Relaxed point defects in YRh (Pm-3m)

Each is one defect in a periodic cell, named by the atoms that it adds and removes. Nearby atoms may have rearranged, and its site needn't be the most stable one. Unless it was free, the lattice is the bulk crystal's, which may come from another functional.

Cr in place of one Y atom (CrRh27Y26, net moment 4.4 μB), relaxed in r2SCAN:
54
Lattice="10.2484 0 0 0 10.2484 0 0 0 10.2484" pbc="T T T"
Cr 0.007 0.004 0.002
Y 3.331 0.003 0.002
Y 6.928 0.003 0.002
Y 0.005 3.329 0.002
Y 3.414 3.412 0.001
Y 6.843 3.412 0.002
Y 3.414 6.841 0.002
Y 6.843 6.841 0.002
Y 0.005 6.926 0.002
Rh 1.698 1.696 1.695
Rh 5.129 1.699 1.698
Rh 8.559 1.697 1.696
Rh 1.701 5.127 1.698
Rh 5.129 5.127 1.703
Rh 8.556 5.127 1.698
Rh 1.699 8.557 1.696
Rh 5.129 8.554 1.698
Rh 8.56 8.557 1.696
Y 0.005 0.003 3.328
Y 3.414 0.002 3.412
Y 6.843 0.002 3.411
Y 0.004 3.412 3.412
Y 3.417 3.415 3.414
Y 6.84 3.415 3.414
Y 0.004 6.841 3.411
Y 3.417 6.838 3.414
Y 6.84 6.838 3.414
Rh 1.701 1.699 5.126
Rh 5.129 1.704 5.126
Rh 8.556 1.699 5.126
Rh 1.706 5.127 5.126
Rh 5.129 5.127 5.126
Rh 8.551 5.127 5.126
Rh 5.129 8.549 5.126
Rh 1.701 8.554 5.126
Rh 8.556 8.554 5.126
Y 3.414 0.002 6.84
Y 6.843 0.002 6.84
Y 0.004 3.412 6.84
Y 3.417 3.415 6.837
Y 6.84 3.415 6.837
Y 0.004 6.841 6.84
Y 3.417 6.838 6.837
Y 6.84 6.838 6.837
Y 0.005 0.003 6.925
Rh 5.129 5.127 8.548
Rh 1.699 1.697 8.556
Rh 5.129 1.699 8.554
Rh 8.56 1.697 8.556
Rh 1.701 5.127 8.554
Rh 8.556 5.127 8.554
Rh 1.699 8.558 8.557
Rh 5.129 8.554 8.554
Rh 8.559 8.557 8.556

Cr in place of one Rh atom (CrRh26Y27, net moment 3.7 μB), relaxed in r2SCAN:
54
Lattice="10.2484 0 0 0 10.2484 0 0 0 10.2484" pbc="T T T"
Y 6.837 0.007 0.006
Y 6.837 3.414 0.006
Y 0.009 6.835 0.006
Y 3.416 6.835 0.006
Y 6.837 6.835 0.002
Cr 1.713 1.711 1.71
Rh 5.083 1.711 1.71
Rh 8.592 1.711 1.71
Rh 1.713 5.081 1.71
Rh 5.141 5.139 1.71
Rh 8.533 5.139 1.71
Rh 5.141 8.531 1.71
Rh 8.533 8.531 1.71
Rh 1.713 8.589 1.71
Y 6.837 0.007 3.413
Y 6.837 3.414 3.413
Y 0.009 6.835 3.413
Y 3.416 6.835 3.413
Y 6.837 6.835 3.417
Y 3.454 3.452 3.451
Y 10.22 3.452 3.451
Y 3.454 10.218 3.451
Y 10.22 10.218 3.451
Rh 1.713 1.711 5.08
Rh 5.141 1.71 5.138
Rh 8.533 1.71 5.138
Rh 1.712 5.139 5.138
Rh 5.135 5.133 5.132
Rh 8.538 5.133 5.132
Rh 1.712 8.531 5.138
Rh 5.135 8.536 5.132
Rh 8.538 8.536 5.132
Y 0.009 0.007 6.834
Y 3.416 0.007 6.834
Y 6.837 0.003 6.834
Y 0.009 3.414 6.834
Y 3.416 3.414 6.834
Y 6.837 3.417 6.834
Y 0.005 6.835 6.834
Y 3.419 6.835 6.834
Y 6.837 6.835 6.834
Rh 5.141 1.71 8.53
Rh 8.533 1.711 8.53
Rh 1.712 5.139 8.53
Rh 5.135 5.133 8.535
Rh 8.538 5.133 8.535
Rh 1.712 8.531 8.53
Rh 5.135 8.536 8.535
Rh 8.538 8.536 8.535
Rh 1.713 1.711 8.588
Y 3.454 3.452 10.217
Y 10.22 3.452 10.217
Y 3.454 10.218 10.217
Y 10.22 10.218 10.217
